Relaxed surfaces of Sc3ZrN4 (Cmmm)

Miller indices refer to the conventional cell with roughly a = 6.3 Å, b = 9.0 Å, c = 3.2 Å. A slab's termination, or an adsorbate's site, needn't be the most stable one. Unless it was free, the lattice is the bulk crystal's, which may come from another functional.

A (010) slab with N2ScZr beyond the crystal's formula (N10Sc7Zr3), relaxed in PBEsol:
20
Lattice="3.1743 0 0 0 6.3457 0 0 0 23.9607" pbc="T T F"
N 1.587 1.604 7.512
N 1.587 4.741 7.512
Sc 0 0 7.597
Zr 0 3.173 7.614
N 0 0 9.717
N 0 3.173 9.692
Sc 1.587 1.571 9.778
Sc 1.587 4.774 9.778
Zr 0 0 11.98
N 1.587 1.596 11.98
Sc 0 3.173 11.98
N 1.587 4.749 11.98
N 0 0 14.244
Sc 1.587 1.571 14.182
Sc 1.587 4.774 14.182
N 0 3.173 14.269
Zr 0 3.173 16.347
Sc 0 0 16.364
N 1.587 1.604 16.449
N 1.587 4.741 16.449

A (010) slab with N2Sc2 beyond the crystal's formula (N10Sc8Zr2), relaxed in PBEsol:
20
Lattice="3.1743 0 0 0 6.3457 0 0 0 23.9767" pbc="T T F"
N 0 0 7.533
Sc 1.587 1.566 7.562
N 0 3.173 7.552
Sc 1.587 4.78 7.562
N 1.587 1.59 9.724
N 1.587 4.756 9.724
Sc 0 0 9.759
Zr 0 3.173 9.753
N 0 0 11.992
Sc 1.587 1.586 11.988
N 0 3.173 11.984
Sc 1.587 4.759 11.988
Zr 0 0 14.224
Sc 0 3.173 14.218
N 1.587 1.583 14.253
N 1.587 4.762 14.253
N 0 0 16.425
Sc 1.587 1.607 16.415
N 0 3.173 16.444
Sc 1.587 4.739 16.415

A (010) slab with N2Sc4 beyond the crystal's formula (N18Sc16Zr4), relaxed in PBEsol:
38
Lattice="3.1743 0 0 0 12.6913 0 0 0 23.9767" pbc="T T F"
N 0 0.002 7.541
N 0 3.177 7.527
Sc 1.587 4.577 7.546
Sc 1.587 8.114 7.53
N 0 9.513 7.512
Sc 1.587 1.519 7.604
Sc 1.587 11.183 7.592
N 1.587 1.58 9.743
N 1.587 4.76 9.689
N 1.587 7.933 9.672
N 1.587 11.112 9.729
Sc 0 0.004 9.796
Zr 0 3.169 9.801
Sc 0 6.343 9.807
Zr 0 9.524 9.782
Sc 1.587 1.587 12.003
N 0 3.17 12.018
Sc 1.587 4.759 11.988
N 0 6.349 11.958
Sc 1.587 7.932 11.974
N 0 9.521 11.976
Sc 1.587 11.105 11.988
N 0 12.689 12.001
Sc 0 3.176 14.17
Zr 0 6.35 14.176
N 1.587 7.939 14.234
Sc 0 9.515 14.181
N 1.587 11.098 14.247
Zr 0 12.685 14.194
N 1.587 1.585 14.305
N 1.587 4.759 14.288
Sc 1.587 1.405 16.447
Sc 1.587 4.942 16.43
Sc 1.587 7.999 16.372
N 0 9.517 16.436
Sc 1.587 11.027 16.385
N 0 0.006 16.465
N 0 6.341 16.45

A (010) slab with Sc2 beyond the crystal's formula (N12Sc11Zr3), relaxed in PBEsol:
26
Lattice="3.1743 0 0 0 6.3457 0 0 0 28.4411" pbc="T T F"
N 0 3.173 7.49
Sc 1.587 1.692 7.556
Sc 1.587 4.654 7.556
N 1.587 1.572 9.707
N 1.587 4.773 9.707
Sc 0 0 9.809
Zr 0 3.173 9.762
N 0 0 11.981
Sc 1.587 1.6 11.979
N 0 3.173 11.988
Sc 1.587 4.746 11.979
Zr 0 0 14.221
N 1.587 1.576 14.221
Sc 0 3.173 14.221
N 1.587 4.77 14.221
N 0 0 16.46
Sc 1.587 1.6 16.462
N 0 3.173 16.453
Sc 1.587 4.746 16.462
Sc 0 0 18.632
N 1.587 1.572 18.734
Zr 0 3.173 18.68
N 1.587 4.773 18.734
Sc 1.587 1.692 20.885
Sc 1.587 4.654 20.885
N 0 3.173 20.951

A (010) slab with N2Sc2Zr2 beyond the crystal's formula (N18Sc14Zr6), relaxed in PBEsol:
38
Lattice="3.1743 0 0 0 12.6913 0 0 0 23.9607" pbc="T T F"
N 1.587 1.612 7.481
N 1.587 7.93 7.502
N 1.587 11.098 7.513
Zr 0 3.027 7.582
Sc 0 6.489 7.57
Zr 0 9.552 7.631
Sc 0 12.631 7.604
N 0 3.163 9.663
N 0 6.344 9.693
N 0 9.523 9.706
N 0 12.682 9.721
Sc 1.587 1.563 9.79
Sc 1.587 4.771 9.811
Sc 1.587 7.914 9.797
Sc 1.587 11.12 9.799
Zr 0 0 11.98
N 1.587 1.597 11.974
Sc 0 3.169 11.972
N 1.587 4.745 11.96
Zr 0 6.346 11.98
N 1.587 7.946 12.001
Sc 0 9.523 11.989
N 1.587 11.094 11.987
Sc 1.587 7.921 14.15
N 0 0.01 14.24
Sc 1.587 1.571 14.162
Sc 1.587 4.778 14.163
Sc 1.587 11.128 14.171
N 0 3.168 14.255
N 0 6.348 14.267
N 0 9.528 14.297
Zr 0 3.139 16.33
Sc 0 0.061 16.356
N 1.587 1.593 16.448
Sc 0 6.203 16.391
Zr 0 9.665 16.378
N 1.587 4.762 16.459
N 1.587 11.08 16.48
